Relaxed crystal structures

BaPt2Zn9 (I41/amd), relaxed in r2SCAN:
{"group": "I4_1/amd", "origin": 2, "cell": {"a": 10.737, "c": 7}, "sites": [["Ba", "4a", 0, 0.75, 0.125], ["Pt", "8d", 0, 0, 0.5], ["Zn", "4b", 0, 0.25, 0.375], ["Zn", "32i", 0.1249, 0.0408, 0.1888]]}

AcCu2Zn9 (I41/amd), relaxed in r2SCAN:
{"group": "I4_1/amd", "origin": 2, "cell": {"a": 10.557, "c": 6.774}, "sites": [["Ac", "4a", 0, 0.75, 0.125], ["Cu", "8d", 0, 0, 0.5], ["Zn", "4b", 0, 0.25, 0.375], ["Zn", "32i", 0.1239, 0.0447, 0.1912]]}

NdIr2Zn9 (I41/amd), relaxed in r2SCAN:
{"group": "I4_1/amd", "origin": 2, "cell": {"a": 10.459, "c": 6.89}, "sites": [["Nd", "4a", 0, 0.75, 0.125], ["Ir", "8d", 0, 0, 0.5], ["Zn", "4b", 0, 0.25, 0.375], ["Zn", "32i", 0.1221, 0.0427, 0.1826]]}

NdPt2Zn9 (I41/amd), relaxed in r2SCAN:
{"group": "I4_1/amd", "origin": 2, "cell": {"a": 10.527, "c": 6.868}, "sites": [["Nd", "4a", 0, 0.75, 0.125], ["Pt", "8d", 0, 0, 0.5], ["Zn", "4b", 0, 0.25, 0.375], ["Zn", "32i", 0.1221, 0.0427, 0.1785]]}

YPt2Zn9 (I41/amd), relaxed in r2SCAN:
{"group": "I4_1/amd", "origin": 2, "cell": {"a": 10.458, "c": 6.845}, "sites": [["Y", "4a", 0, 0.75, 0.125], ["Pt", "8d", 0, 0, 0.5], ["Zn", "4b", 0, 0.25, 0.375], ["Zn", "32i", 0.1211, 0.0429, 0.1757]]}
